Relaxed surfaces of CaAg5In7 (Imm2)

Miller indices refer to the conventional cell with roughly a = 5.8 Å, b = 9.8 Å, c = 9.7 Å. A slab's termination, or an adsorbate's site, needn't be the most stable one. Unless it was free, the lattice is the bulk crystal's, which may come from another functional.

A (011) slab (10 Ag, 2 Ca and 14 In atoms), relaxed in RPBE with the first 13 atoms held:
26
Lattice="5.9804 0 0 2.9902 7.1905 0 0 0 28.3549" pbc="T T F"
Ca 5.98 0.034 11.12
Ag 4.491 3.644 11.093
Ag 7.47 3.644 11.093
In 2.99 1.527 12.489
In 5.98 5.595 12.757
In 5.98 2.479 13.646
In 2.99 4.702 13.654
Ag 1.501 0.078 14.7
Ag 4.48 0.078 14.7
In 2.99 2.529 15.838
In 5.98 4.722 15.878
Ag 5.98 1.666 16.706
In 2.99 5.883 16.824
Ag 1.371 0.043 7.992
Ag 4.609 0.043 7.992
In 5.98 2.673 8.291
In 2.99 4.488 8.262
Ag 2.99 1.763 9.516
In 5.98 5.556 9.516
Ca 2.99 0.104 18.236
Ag 4.468 3.686 18.251
Ag 7.493 3.686 18.251
In 5.98 1.526 19.762
In 2.99 5.672 20.124
In 2.99 2.598 21.02
In 5.98 4.489 21.022

A (011) slab with CO added as an adsorbate (10 Ag, 1 C, 2 Ca, 14 In and 1 O atoms), relaxed in RPBE with the first 20 atoms held:
28
Lattice="5.9804 0 0 2.9902 7.1905 0 0 0 28.3549" pbc="T T F"
In 2.99 2.598 6.084
In 5.98 4.489 6.083
In 2.99 5.672 6.981
In 5.98 1.526 7.343
Ca 2.99 0.104 8.869
Ag 4.468 3.686 8.854
Ag 7.493 3.686 8.854
In 2.99 5.883 10.281
Ag 5.98 1.666 10.399
In 5.98 4.722 11.227
In 2.99 2.529 11.267
Ag 1.501 0.078 12.404
Ag 4.48 0.078 12.404
In 5.98 2.479 13.459
In 2.99 4.702 13.45
In 5.98 5.595 14.348
In 2.99 1.527 14.616
Ca 5.98 0.034 15.985
Ag 4.491 3.644 16.012
Ag 7.47 3.644 16.012
Ag 3.022 1.658 17.549
In 6.058 5.68 17.519
In 5.915 2.653 18.693
In 2.956 4.427 18.858
Ag 4.198 7.18 18.984
Ag 4.449 0.059 19.477
C 4.169 0.126 21.631
O 4.34 0.241 22.76

A (011) slab with CO added as an adsorbate (10 Ag, 1 C, 2 Ca, 14 In and 1 O atoms), relaxed in RPBE with the first 19 atoms held:
28
Lattice="5.9804 0 0 2.9902 7.1905 0 0 0 28.3549" pbc="T T F"
Ag 1.371 0.043 6.742
Ag 4.609 0.043 6.742
In 5.98 2.673 7.041
In 2.99 4.488 7.012
Ag 2.99 1.763 8.266
In 5.98 5.556 8.266
Ag 4.491 3.644 9.843
Ag 7.47 3.644 9.843
Ca 5.98 0.034 9.87
In 2.99 1.527 11.239
In 5.98 5.595 11.507
In 5.98 2.479 12.396
In 2.99 4.702 12.404
Ag 1.501 0.078 13.45
Ag 4.48 0.078 13.45
In 2.99 2.529 14.588
In 5.98 4.722 14.628
Ag 5.98 1.666 15.456
In 2.99 5.883 15.574
Ca 2.99 0.123 16.996
Ag 4.468 3.677 17.02
Ag 7.492 3.677 17.02
In 5.98 1.512 18.494
In 2.99 5.676 18.845
In 2.991 2.6 19.824
In 5.98 4.463 19.815
C 6.067 3.541 24.365
O 6.931 2.809 24.501

A (011) slab (10 Ag, 2 Ca and 14 In atoms), relaxed in RPBE with the first 20 atoms held:
26
Lattice="5.9804 0 0 2.9902 7.1905 0 0 0 28.3549" pbc="T T F"
In 2.99 2.598 6.084
In 5.98 4.489 6.083
In 2.99 5.672 6.981
In 5.98 1.526 7.343
Ca 2.99 0.104 8.869
Ag 4.468 3.686 8.854
Ag 7.493 3.686 8.854
In 2.99 5.883 10.281
Ag 5.98 1.666 10.399
In 5.98 4.722 11.227
In 2.99 2.529 11.267
Ag 1.501 0.078 12.404
Ag 4.48 0.078 12.404
In 5.98 2.479 13.459
In 2.99 4.702 13.45
In 5.98 5.595 14.348
In 2.99 1.527 14.616
Ca 5.98 0.034 15.985
Ag 4.491 3.644 16.012
Ag 7.47 3.644 16.012
In 5.979 5.601 17.537
Ag 2.985 1.758 17.588
In 5.985 2.672 18.808
In 2.99 4.466 18.967
Ag 1.371 0.03 19.126
Ag 4.604 0.036 19.125
